Relaxed crystal structures

TaNbN2 (Pmm2), relaxed in r2SCAN:
{"group": "Pmm2", "cell": {"a": 2.945, "b": 2.88, "c": 5.101}, "sites": [["Ta", "1a", 0, 0, 0], ["Nb", "1c", 0.5, 0, 0.4979], ["N", "1b", 0, 0.5, 0.3276], ["N", "1d", 0.5, 0.5, 0.8371]]}

Ta3VP4 (Pmm2), relaxed in r2SCAN:
{"group": "Pmm2", "cell": {"a": 3.273, "b": 3.301, "c": 11.219}, "sites": [["V", "1a", 0, 0, 0], ["Ta", "1b", 0, 0.5, 0.2453], ["Ta", "1d", 0.5, 0.5, 0.5014], ["Ta", "1c", 0.5, 0, 0.7581], ["P", "1c", 0.5, 0, 0.1579], ["P", "1a", 0, 0, 0.4149], ["P", "1b", 0, 0.5, 0.6717], ["P", "1d", 0.5, 0.5, 0.9269]]}

Ta3VP4 (Pmm2), relaxed in PBEsol:
{"group": "Pmm2", "cell": {"a": 3.257, "b": 3.285, "c": 11.103}, "sites": [["V", "1a", 0, 0, 0], ["Ta", "1b", 0, 0.5, 0.2449], ["Ta", "1d", 0.5, 0.5, 0.5012], ["Ta", "1c", 0.5, 0, 0.7582], ["P", "1c", 0.5, 0, 0.1577], ["P", "1a", 0, 0, 0.415], ["P", "1b", 0, 0.5, 0.6721], ["P", "1d", 0.5, 0.5, 0.928]]}

Ta3NbAs4 (Pmm2), relaxed in r2SCAN:
{"group": "Pmm2", "cell": {"a": 3.443, "b": 3.449, "c": 11.723}, "sites": [["Nb", "1a", 0, 0, 0], ["Ta", "1b", 0, 0.5, 0.2509], ["Ta", "1d", 0.5, 0.5, 0.5006], ["Ta", "1c", 0.5, 0, 0.7499], ["As", "1c", 0.5, 0, 0.1683], ["As", "1a", 0, 0, 0.4181], ["As", "1b", 0, 0.5, 0.6678], ["As", "1d", 0.5, 0.5, 0.9172]]}

TiTa2WP4 (Pmm2), relaxed in r2SCAN:
{"group": "Pmm2", "cell": {"a": 3.299, "b": 3.28, "c": 11.282}, "sites": [["Ti", "1a", 0, 0, 0], ["W", "1b", 0, 0.5, 0.2526], ["Ta", "1d", 0.5, 0.5, 0.4975], ["Ta", "1c", 0.5, 0, 0.7513], ["P", "1c", 0.5, 0, 0.1659], ["P", "1a", 0, 0, 0.415], ["P", "1b", 0, 0.5, 0.6671], ["P", "1d", 0.5, 0.5, 0.9197]]}

Ta6NbVP8 (Cmm2), relaxed in r2SCAN:
{"group": "Cmm2", "cell": {"a": 6.602, "b": 6.633, "c": 11.325}, "sites": [["V", "2a", 0, 0, 0], ["Nb", "2b", 0, 0.5, 0.0003], ["Ta", "4e", 0, 0.2511, 0.2486], ["Ta", "4c", 0.25, 0.25, 0.5012], ["Ta", "4d", 0.2501, 0, 0.7538], ["P", "4d", 0.245, 0, 0.1634], ["P", "2a", 0, 0, 0.4165], ["P", "2b", 0, 0.5, 0.4166], ["P", "4e", 0, 0.2499, 0.6694], ["P", "4c", 0.25, 0.25, 0.9213]]}

Ta3VAsP3 (Pmm2), relaxed in PBEsol:
{"group": "Pmm2", "cell": {"a": 3.276, "b": 3.325, "c": 11.179}, "sites": [["V", "1a", 0, 0, 0], ["Ta", "1b", 0, 0.5, 0.2405], ["Ta", "1d", 0.5, 0.5, 0.4928], ["Ta", "1c", 0.5, 0, 0.7447], ["P", "1c", 0.5, 0, 0.1556], ["P", "1a", 0, 0, 0.4086], ["P", "1b", 0, 0.5, 0.6623], ["As", "1d", 0.5, 0.5, 0.9221]]}

Ta6NbVP8 (Pmm2), relaxed in PBEsol:
{"group": "Pmm2", "cell": {"a": 6.567, "b": 3.301, "c": 11.189}, "sites": [["V", "1a", 0, 0, 0], ["Nb", "1c", 0.5, 0, -0.0022], ["Ta", "1b", 0, 0.5, 0.2482], ["Ta", "1d", 0.5, 0.5, 0.2459], ["Ta", "2f", 0.2507, 0.5, 0.5003], ["Ta", "2e", 0.2483, 0, 0.7534], ["P", "2e", 0.2453, 0, 0.1621], ["P", "1a", 0, 0, 0.4167], ["P", "1c", 0.5, 0, 0.4148], ["P", "1b", 0, 0.5, 0.6686], ["P", "1d", 0.5, 0.5, 0.67], ["P", "2f", 0.237, 0.5, 0.9222]]}

TiTa6CrP8 (Cmm2), relaxed in PBEsol:
{"group": "Cmm2", "cell": {"a": 6.542, "b": 6.576, "c": 11.111}, "sites": [["Cr", "2a", 0, 0, 0], ["Ti", "2b", 0, 0.5, -0.0045], ["Ta", "4e", 0, 0.2479, 0.2436], ["Ta", "4c", 0.25, 0.25, 0.4991], ["Ta", "4d", 0.2509, 0, 0.7549], ["P", "4d", 0.2455, 0, 0.1566], ["P", "2a", 0, 0, 0.4141], ["P", "2b", 0, 0.5, 0.4128], ["P", "4e", 0, 0.2495, 0.6696], ["P", "4c", 0.25, 0.25, 0.9247]]}

TiTa6MoP8 (Cmm2), relaxed in PBEsol:
{"group": "Cmm2", "cell": {"a": 6.582, "b": 6.6, "c": 11.18}, "sites": [["Mo", "2a", 0, 0, 0], ["Ti", "2b", 0, 0.5, -0.0041], ["Ta", "4e", 0, 0.2463, 0.2462], ["Ta", "4c", 0.25, 0.25, 0.4991], ["Ta", "4d", 0.2513, 0, 0.7522], ["P", "4d", 0.2501, 0, 0.1617], ["P", "2a", 0, 0, 0.4158], ["P", "2b", 0, 0.5, 0.4142], ["P", "4e", 0, 0.2494, 0.6682], ["P", "4c", 0.25, 0.25, 0.9207]]}

TiTa6WP8 (Cmm2), relaxed in r2SCAN:
{"group": "Cmm2", "cell": {"a": 6.612, "b": 6.626, "c": 11.307}, "sites": [["W", "2a", 0, 0, 0], ["Ti", "2b", 0, 0.5, -0.0042], ["Ta", "4e", 0, 0.2464, 0.2463], ["Ta", "4c", 0.25, 0.25, 0.4989], ["Ta", "4d", 0.2512, 0, 0.7518], ["P", "4d", 0.249, 0, 0.1617], ["P", "2a", 0, 0, 0.4153], ["P", "2b", 0, 0.5, 0.4137], ["P", "4e", 0, 0.2497, 0.6672], ["P", "4c", 0.25, 0.25, 0.9194]]}

Ta3VP4 (P63/mmc), relaxed in r2SCAN:
{"group": "P6_3/mmc", "cell": {"a": 3.328, "c": 25.837}, "sites": [["V", "2a", 0, 0, 0], ["Ta", "4e", 0, 0, 0.1217], ["Ta", "2b", 0, 0, 0.25], ["P", "4f", "1/3", "2/3", 0.0592], ["P", "4f", "1/3", "2/3", 0.1862]]}

Ta3VP4 (P63/mmc), no spin, relaxed in r2SCAN:
{"group": "P6_3/mmc", "cell": {"a": 3.286, "c": 26.052}, "sites": [["V", "2a", 0, 0, 0], ["Ta", "4e", 0, 0, 0.1217], ["Ta", "2b", 0, 0, 0.25], ["P", "4f", "1/3", "2/3", 0.0576], ["P", "4f", "1/3", "2/3", 0.1859]]}

Ta3VP4 (Pmm2), relaxed in r2SCAN:
{"group": "Pmm2", "cell": {"a": 6.56, "b": 3.289, "c": 11.233}, "sites": [["V", "1a", 0, 0, 0], ["Ta", "1c", 0.5, 0, 0.0002], ["V", "1b", 0, 0.5, 0.2452], ["Ta", "1d", 0.5, 0.5, 0.244], ["Ta", "2f", 0.2476, 0.5, 0.4955], ["Ta", "2e", 0.2491, 0, 0.7517], ["P", "2e", 0.2367, 0, 0.1643], ["P", "1a", 0, 0, 0.405], ["P", "1c", 0.5, 0, 0.4118], ["P", "1b", 0, 0.5, 0.6651], ["P", "1d", 0.5, 0.5, 0.6655], ["P", "2f", 0.2385, 0.5, 0.9212]]}
